Relaxed structures: amorphous Si53Al19Y18Zr10 oxynitride with 30% N

A learned potential made each cell by melting and quenching, and DFT then relaxed it at 0 K.

A cell of the glass, with its volume free (Al7N18O42Si20Y7Zr4), relaxed in r2SCAN+rVV10:
98
Lattice="10.5023 0 0 0 10.5023 0 0 0 10.5023" pbc="T T T"
N 8.383 9.19 0.309
Si 4.251 7.264 0.556
Si 7.082 8.05 0.607
O 4.191 3.603 0.68
Si 8.342 0.27 0.787
N 5.402 8.524 0.833
O 9.803 0.892 0.921
N 4.659 0.843 0.994
Y 6.176 2.569 1.09
Y 9.04 5.271 1.091
N 0.568 8.509 1.271
Al 1.785 10.015 1.28
O 1.026 5.559 1.462
Al 1.895 7.107 1.542
N 7.73 7.087 1.839
O 3.655 6.532 1.891
Si 4.722 9.859 1.869
N 10.201 3.43 1.978
O 7.457 0.635 2.12
O 3.186 9.286 2.1
Si 10.367 1.804 2.181
N 1.391 1.043 2.328
Y 3.319 2.568 2.538
Si 0.615 4.616 2.782
O 5.512 2.838 3.133
Si 6.983 6.785 3.309
O 5.487 9.975 3.277
O 9.889 5.614 3.35
O 1.859 7.194 3.38
O 9.345 1.431 3.517
O 7.121 5.155 3.486
Y 10.284 7.878 3.479
Si 8.083 0.345 3.633
O 5.491 7.267 3.58
O 8.78 9.404 3.752
N 1.813 4.015 3.864
Al 1.714 0.665 4.093
Zr 3.657 6.819 4.103
O 3.368 1.198 4.187
Al 6.135 3.934 4.325
O 1.403 9.533 4.641
O 7.839 7.297 4.663
O 4.685 4.938 4.845
Y 5.097 0.317 5.168
N 7.389 0.515 5.154
O 0.819 1.749 5.158
Si 1.166 3.349 5.301
O 7.435 3.52 5.43
Y 8.698 5.349 5.36
O 10.473 7.059 5.482
N 3.81 8.544 5.566
O 10.183 3.878 5.701
Y 9.022 1.946 5.863
Zr 8.068 9.001 5.904
Si 2.345 9.313 5.939
O 2.485 6.074 6.006
O 4.684 2.632 6.356
O 9.841 10.04 6.372
O 2.567 0.285 6.646
Zr 3.871 4.632 6.628
Si 1.117 6.824 6.56
O 6.132 8.975 6.659
N 1.954 3.342 6.9
Si 4.742 8.181 7.012
O 1.652 8.333 7.088
O 5.047 6.533 7.24
O 8.709 7.778 7.439
Si 2.029 1.632 7.523
N 8.332 5.262 7.884
N 0.472 6.053 7.875
O 0.478 1.191 7.956
Si 4.73 2.339 7.975
O 8.098 2.522 8.035
Si 10.086 10.262 7.976
O 8.439 0.05 8.245
Si 9.401 6.59 8.285
O 3.927 8.783 8.302
Al 1.055 4.397 8.402
N 5.711 1.077 8.508
N 4.913 4.012 8.493
Si 7.362 1.178 8.684
N 3.25 1.808 8.668
Zr 6.436 5.667 8.764
Si 8.565 3.873 8.911
Al 2.231 8.755 9.054
N 0.255 9.179 9.082
O 10.146 3.783 9.268
O 2.475 4.747 9.332
O 6.947 7.269 9.676
Al 4.032 0.564 9.788
Si 3.942 4.48 9.866
O 9.561 6.916 9.954
O 2.519 10.163 10.128
N 7.483 4.216 10.192
O 4.749 5.948 10.159
O 7.564 1.3 10.298
O 2.745 7.551 10.371
Si 9.982 8.507 10.444

A cell of the glass, with its volume free (Al8N19O44Si21Y7Zr4), relaxed in r2SCAN+rVV10:
103
Lattice="10.6909 0 0 0 10.6909 0 0 0 10.6909" pbc="T T T"
O 1.396 8.66 0.246
Si 5.344 3.516 0.412
Zr 0.413 10.67 0.516
O 10.501 3.794 0.587
O 3.912 8.25 0.627
O 7.111 0.193 0.739
Al 3.275 1.151 0.809
Si 9.311 2.788 1.072
N 4.285 4.811 1.102
Si 2.596 4.285 1.262
O 9.842 1.32 1.377
O 9.915 9.432 1.561
N 4.699 0.272 1.686
Y 5.933 8.842 1.667
N 1.918 0.163 1.81
Si 6.19 1.104 1.758
O 2.725 2.748 1.833
N 6.148 2.789 1.757
O 1.706 5.487 1.95
Y 2.013 7.931 2.209
O 7.99 7.809 2.469
O 8.734 3.275 2.675
Si 4.753 5.297 2.708
O 10.615 7.21 2.695
Si 9.499 8.433 2.717
O 3.862 6.736 2.992
N 6.386 5.418 3.094
Al 6.94 3.641 3.202
Al 0.36 5.485 3.276
Si 4.731 0.076 3.414
N 6.48 0.479 3.374
Si 2.006 0.128 3.483
N 0.552 3.619 3.589
Al 7.654 6.582 3.725
O 4.681 9.167 3.728
N 3.749 4.454 3.844
Si 9.834 2.861 4.071
N 1.81 9.229 4.081
N 3.46 0.879 4.153
Zr 2.433 2.833 4.233
O 9.224 5.753 4.182
O 9.383 9.192 4.2
O 0.939 1.096 4.3
Si 3.133 5.955 4.349
O 9.009 1.397 4.541
O 1.532 5.977 4.588
Si 7.246 1.213 4.693
N 6.786 2.811 4.899
O 7.262 7.811 4.992
O 3.703 6.914 5.518
Al 8.088 9.273 5.458
N 9.541 3.571 5.634
Zr 3.242 8.979 5.617
Y 0.29 10.067 5.637
Si 9.019 5.195 5.764
O 7.401 5.327 5.895
N 7.281 0.226 6.081
O 5.043 4.82 6.186
Y 5.765 6.925 6.257
N 2.615 3.266 6.382
Al 6.502 3.839 6.396
O 5.067 9.081 6.533
O 1.585 7.747 6.722
O 2.214 10.309 6.686
Zr 8.926 1.993 6.817
O 9.203 9.286 6.851
Y 1.213 5.176 7.008
N 9.785 6.029 6.954
O 10.619 1.13 7.074
Si 3.92 4.073 7.097
Al 5.926 10.382 7.41
O 5.122 3.066 7.705
O 7.73 3.478 7.796
O 4.43 0.657 7.925
Y 2.047 1.346 7.899
O 3.39 5.233 8.119
O 6.237 6.802 8.331
Si 1.359 7.956 8.288
O 0.435 3.686 8.465
Si 9.432 9.297 8.47
Si 9.581 6.369 8.575
O 0.404 9.268 8.585
O 6.741 9.381 8.624
O 6.668 1.218 8.723
Si 5.138 1.821 8.818
O 0.556 6.638 8.909
O 2.872 8.107 8.948
N 8.786 7.827 9.055
Si 7.071 7.916 9.203
O 9.145 10.643 9.338
Si 7.734 3.999 9.435
O 8.812 5.237 9.449
Y 4.67 6.183 9.803
Al 7.845 0.92 10.019
O 1.076 1.751 10.025
Si 0.774 3.378 10.003
N 6.2 4.445 9.978
O 2.888 10.608 10.052
N 4.451 2.239 10.302
Si 2.868 9.021 10.331
N 8.318 2.678 10.379
O 2.134 4.198 10.39
O 6.404 7.636 10.651

A cell of the glass, with its volume free (Al7N18O42Si20Y7Zr4), relaxed in r2SCAN+rVV10:
98
Lattice="10.7133 0 0 0 10.7133 0 0 0 10.7133" pbc="T T T"
Zr 3.741 6.068 0.108
O 5.383 0.219 0.242
Y 3.057 1.495 0.152
N 10.311 7.426 0.158
O 7.401 9.307 0.165
O 1.638 5.241 0.276
O 1.063 2.65 0.361
N 9.289 3.559 0.59
N 7.815 1.036 0.766
Al 0.356 4.167 1.003
O 8.167 5.973 0.986
Si 6.718 10.462 1.144
N 4.218 8.033 1.17
Si 2.716 8.961 1.17
N 10.156 9.994 1.252
Si 10.51 8.35 1.519
Si 8.617 2.327 1.583
O 4.028 4.945 1.757
O 1.442 8.291 2
O 3.058 1.793 2.202
O 9.931 1.775 2.37
O 10.525 5.15 2.418
Si 9.119 6.066 2.4
O 3.39 9.958 2.432
Si 10.39 0.218 2.638
Si 4.738 8.849 2.636
N 6.299 9.63 2.628
O 7.609 2.928 2.728
N 9.401 7.721 2.781
Si 2.646 0.662 3.253
Si 3.607 5.034 3.317
O 8.145 5.409 3.516
O 2.333 6.05 3.489
N 1.044 0.356 3.578
O 9.155 10.499 3.756
Zr 7.952 8.854 3.88
Si 8.017 3.866 4.031
O 3.067 3.734 4.137
N 4.21 8.132 4.113
O 4.913 5.528 4.192
O 3.677 0.752 4.506
O 9.528 3.472 4.519
Al 2.309 7.498 4.48
O 6.743 7.477 4.629
Y 0.865 4.441 4.744
Si 5.232 6.971 4.899
Y 9.922 1.414 5.232
Y 4.754 2.553 5.221
N 6.867 3.578 5.21
O 2.101 8.99 5.401
O 5.844 0.537 5.85
N 1.413 6.525 5.911
Y 4.201 9.792 5.942
O 0.834 2.632 6.03
O 7.814 9.442 6.242
O 10.529 10.208 6.331
N 4.694 7.075 6.521
Si 1.343 9.775 6.631
O 2.36 0.327 6.737
O 8.354 1.149 6.716
O 9.986 5.117 6.744
Si 7.122 0.16 6.772
Si 6.995 3.927 6.82
O 3.365 3.05 6.965
Si 0.101 6.541 7.002
Al 1.995 1.995 7.141
O 9.592 7.576 7.196
O 6.737 5.48 7.254
Al 9.332 9.312 7.271
O 5.805 3.063 7.546
Zr 2.813 7.037 7.643
O 8.276 3.438 7.72
Si 5.559 6.408 7.907
N 1.283 8.807 7.997
Si 9.518 4.363 8.114
N 3.858 9.095 8.212
Al 4.297 3.686 8.304
O 6.463 10.701 8.306
O 0.863 6.126 8.399
N 4.223 5.506 8.69
O -0.001 3.547 8.769
O 1.702 1.703 8.857
O 9.048 9.558 8.963
N 6.186 7.456 9.072
Si 2.414 9.109 9.22
O 8.912 5.354 9.303
Zr 5.421 9.266 9.499
Y 6.497 2.009 9.609
Si 0.369 2.224 9.642
O 9.897 1.194 9.683
O 4.418 2.656 9.696
Y 8.412 7.588 9.714
N 2.548 7.471 9.87
Al 0.943 6.61 10.097
O 6.787 4.039 10.309
Al 9.139 10.549 10.484
N 2.434 10.036 10.615
Si 8.192 4.658 10.698

A cell of the glass, with its volume free (Al7N18O42Si20Y7Zr4), relaxed in r2SCAN+rVV10:
98
Lattice="10.5016 0 0 0 10.5016 0 0 0 10.5016" pbc="T T T"
Si 10.366 0.953 0.047
O 6.271 1.944 0.345
O 5.979 5.072 0.292
N 0.666 5.227 0.421
O 7.35 9.975 0.502
O 8.611 6.29 0.568
N 4.483 7.713 0.627
O 0.748 2.189 0.665
Al 4.783 3.632 0.819
Si 10.206 6.592 0.881
Si 5.157 6.265 1.13
N 8.516 3.457 1.19
Al 10.36 3.639 1.227
O 9.687 0.271 1.363
Al 7.565 5.126 1.522
O 3.915 5.173 1.55
O 3.65 2.299 1.61
Si 7.231 2.469 1.609
Al 4.553 9.275 1.626
Si 8.259 10.235 1.876
O 3.004 9.843 2.124
O 6.048 3.48 2.212
N 6.4 6.53 2.258
N 10.43 6.623 2.557
N 7.39 1.077 2.669
O 2.438 7.363 2.66
Zr 2.251 5.411 2.786
N 8.442 8.802 2.769
O 0.474 4.023 2.89
Si 6.937 7.964 3.034
N 5.781 9.249 2.978
Si 3.425 2.052 3.213
Si 2.351 8.866 3.218
O 8.074 4.727 3.454
Al 10.037 8.125 3.46
O 2.031 1.28 3.636
Si 6.112 0.285 3.679
O 4.702 1.138 3.738
N 3.386 3.638 3.848
N 0.85 9.344 3.775
Y 5.777 4.661 4.136
Zr 9.839 5.212 4.154
O 4.099 6.182 4.181
Si 0.893 0.421 4.435
O 9.824 0.752 4.461
O 7.288 7.285 4.49
O 3.289 8.833 4.632
Y 8.377 2.28 4.744
O 1.589 5.213 5.025
O 6.82 0.234 5.14
O 6.407 2.911 5.163
O 10.141 7.218 5.176
Si 3.956 7.395 5.202
Si 2.628 3.919 5.325
O 1.627 2.735 5.812
O 9.387 4.05 5.81
Si 6.794 7.239 6.01
N 1.197 0.24 6.172
O 6.488 5.585 6.247
N 5.256 7.884 6.186
Y 9.518 9.466 6.274
O 3.729 3.949 6.518
N 2.884 7.141 6.514
O 3.607 0.7 6.745
Y 5.739 1.486 6.685
Si 2.142 1.549 6.804
Zr 0.906 6.538 6.786
Zr 2.599 9.253 6.832
O 7.982 7.818 6.905
O 8.628 1.328 7.01
Al 4.444 7.185 7.72
N 0.836 8.425 7.652
O 6.35 3.319 7.812
Si 6.211 4.908 7.774
Y 8.788 3.581 7.904
O 2.359 2.284 8.235
O 4.738 5.489 8.239
Al 3.37 4.008 8.284
O 10.144 5.95 8.339
O 2.012 5.189 8.361
Si 8.349 0.528 8.455
O 7.542 5.409 8.525
N 9.155 9.538 8.529
N 6.676 0.47 8.561
O 3.566 8.579 8.591
O 5.881 7.874 8.886
O 0.054 3.5 8.988
Y 8.105 7.442 9.124
Si 0.213 9.098 9.138
Si 0.64 4.952 9.238
O 9.091 1.465 9.599
O 3.938 3.322 9.802
Si 4.723 8.64 9.758
N 0.997 10.444 9.783
Si 6.258 0.436 10.164
Y 2.787 1.377 10.283
O 10.396 7.898 10.309
N 4.732 10.228 10.448

A cell of the glass, with its volume free (Al7N18O42Si21Y7Zr3), relaxed in r2SCAN+rVV10:
98
Lattice="10.613 0 0 0 10.613 0 0 0 10.613" pbc="T T T"
N 5.317 4.738 0.074
Al 6.329 0.688 0.221
N 9.983 7.255 0.164
Si 3.795 0.675 0.337
O 5.169 9.953 0.388
Si 2.944 7.32 0.488
Si 6.927 4.797 0.609
Si 9.805 5.663 0.616
O 9.533 2.215 0.682
O 7.025 8.143 0.75
N 2.501 5.736 0.759
O 10.345 9.831 0.758
O 1.778 8.336 1.13
O 7.258 3.313 1.241
Si 0.127 8.294 1.232
Si 5.596 8.579 1.267
Si 10.456 3.414 1.35
N 4.253 7.629 1.525
O 6.77 5.764 1.944
N 3.472 0.871 1.995
O 6.746 0.866 1.989
N 9.88 4.858 2.168
Y 4.229 5.2 2.237
O 0.633 2.516 2.43
Y 10.049 0.623 2.508
Si 6.83 2.487 2.569
O 10.306 7.986 2.71
O 5.834 9.191 2.822
Si 3.832 2.157 3.041
Y 3.009 9.249 2.953
N 5.355 2.931 3.218
O 2.872 3.535 3.198
O 8.442 9.794 3.165
Si 6.932 10.335 3.216
O 8.255 2.23 3.368
Si 6.921 6.016 3.543
O 1.107 10.113 3.549
Si 9.539 5.008 3.891
O 5.386 5.993 4.019
O 7.539 7.439 4.031
Al 9.206 8.212 4.025
O 7.896 4.843 4.086
O 3.022 7.412 4.363
O 6.615 0.514 4.55
O 3.292 1.615 4.596
Zr 1.245 2.769 4.561
O 9.902 6.424 4.654
O 4.21 9.785 4.708
N 10.484 1.205 4.935
N 10.177 3.797 4.853
Y 5.384 7.967 5.168
Si 0.632 10.251 5.163
Zr 8.75 2.269 5.323
N 9.963 9.135 5.461
Si 3.538 0.286 5.672
Si 2.619 7.1 5.884
Y 4.607 3.039 6.077
O 2.745 5.477 6.23
N 2.01 10.388 6.165
Al 6.394 0.265 6.292
O 6.899 3.005 6.304
Al 10.279 6.617 6.415
O 2.009 3.21 6.527
O 1.197 7.463 6.5
O 6.786 9.149 6.504
O 5.959 6.345 6.599
O 8.116 0.728 6.722
N 4.723 0.916 6.705
O 3.742 7.806 6.875
O 8.678 7.251 6.989
Zr 8.831 9.447 7.136
Si 1.627 4.656 7.226
N 0.004 5.108 7.474
Si 7.293 6.537 7.45
O 7.84 5.004 7.647
Si 6.979 3.547 7.861
N 5.293 3.741 8.242
Y 2.307 9.348 8.205
O 0.205 9.217 8.281
Y 4.556 6.243 8.449
Al 9.347 4.565 8.745
O 2.383 5.064 8.661
N 8.308 2.996 8.803
O 6.739 7.053 8.883
O 10.111 0.95 9.095
O 8.517 8.988 9.185
O 3.254 7.678 9.545
Al 9.983 9.902 9.644
Si 8.922 1.777 9.767
O 2.753 0.028 9.944
Si 4.689 3.35 9.868
Al 8.079 7.524 10.114
O 7.845 0.657 10.15
O 3.029 3.333 10.244
Si 2.015 4.631 10.239
N 5.002 1.767 10.362
N 8.316 5.418 10.354
N 0.274 4.341 10.483

A cell of the glass, with its volume free (Al8N19O44Si21Y7Zr4), relaxed in r2SCAN+rVV10:
103
Lattice="10.7891 0 0 0 10.7891 0 0 0 10.7891" pbc="T T T"
O 5.468 3.906 0.206
Zr 1.363 10.405 0.212
Y 5.614 6.305 0.346
O 7.638 5.131 0.498
Al 7.859 8.461 0.533
Si 7.089 3.6 0.639
Si 7.397 0.796 0.651
O 1.246 8.341 0.72
Si 10.714 7.425 1.005
Y 4.05 1.954 1.052
O 9.492 8.505 1.4
O 6.014 1.003 1.524
O 3.542 6.803 1.501
O 3.069 0.109 1.689
Al 1.192 4.281 1.681
N 6.886 7.567 1.726
N 8.692 0.735 1.761
O 0.23 0.049 1.949
O 2.924 3.82 1.993
N 0.348 6.082 2.05
O 7.445 3.371 2.219
Si 10.179 1.473 2.29
N 0.26 2.906 2.298
O 5.513 5.229 2.549
Al 9.35 9.868 2.687
Y 7.666 5.553 2.804
Si 3.532 7.581 2.958
N 4.726 8.866 2.993
Si 3.404 10 2.985
Si 6.393 8.398 3.085
N 2.249 8.734 3.204
O 4.784 2.369 3.543
Zr 4.115 4.377 3.527
Y 7.379 1.74 3.641
N 7.583 9.565 3.619
Si 10.534 6.193 3.671
O 9.159 7.052 3.755
N 9.723 1.506 3.971
O 3.395 0.244 4.232
O 9.948 4.756 4.166
O 10.485 9.504 4.206
N 3.639 6.519 4.327
O 6.445 7.194 4.276
Zr 0.224 3.009 4.491
O 2.003 4.456 4.538
Si 1.158 8.687 4.497
Si 4.517 1.27 4.721
N 0.84 6.978 4.787
O 5.846 0.334 4.93
Si 2.218 5.997 5.147
Si 7.128 10.079 5.188
Al 10.107 0.25 5.274
O 1.094 1.171 5.35
O 7.092 3.191 5.26
O 4.97 4.657 5.492
Al 5.34 6.449 5.454
N 8.298 0.33 5.753
O 1.907 9.381 5.765
Y 8.459 7.28 5.872
O 4.177 1.995 6.098
Si 6.351 4.148 6.318
O 7.033 5.687 6.253
O 6.909 8.898 6.283
Si 1.495 0.031 6.502
N 0.197 3.783 6.677
N 2.469 5.665 6.864
O 4.799 7.073 6.997
N 10.707 10.517 6.958
Si 1.655 4.245 7.224
Si 8.225 0.879 7.323
O 2.545 0.496 7.604
N 8.651 2.456 7.652
N 9.44 8.019 7.788
O 6.616 0.926 7.917
Zr 4.416 1.123 7.886
N 5.932 3.647 7.915
Si 3.663 6.446 7.928
Si 9.82 3.609 7.96
O 4.755 9.87 8.08
Si 10.048 9.574 8.179
O 9.231 5.083 8.349
O 8.638 10.479 8.403
O 2.265 3.423 8.469
Y 6.856 9.089 8.547
O 2.886 7.796 8.621
Al 7.156 2.551 8.701
Al 9.247 6.695 9.074
Si 3.939 8.98 9.181
O 10.61 2.995 9.279
Al 4.754 3.905 9.29
N 3.97 5.553 9.327
O 4.287 2.167 9.58
O 0.086 9.85 9.575
Si 1.318 3.032 9.815
O 7.807 7.471 9.868
O 5.151 8.184 9.898
O 3.082 9.955 10.081
O 10.505 6.74 10.331
N 7.484 2.246 10.467
Y 2.238 6.526 10.538
O 1.777 1.722 10.618
O 1.47 4.407 10.708
O 7.35 10.069 10.728
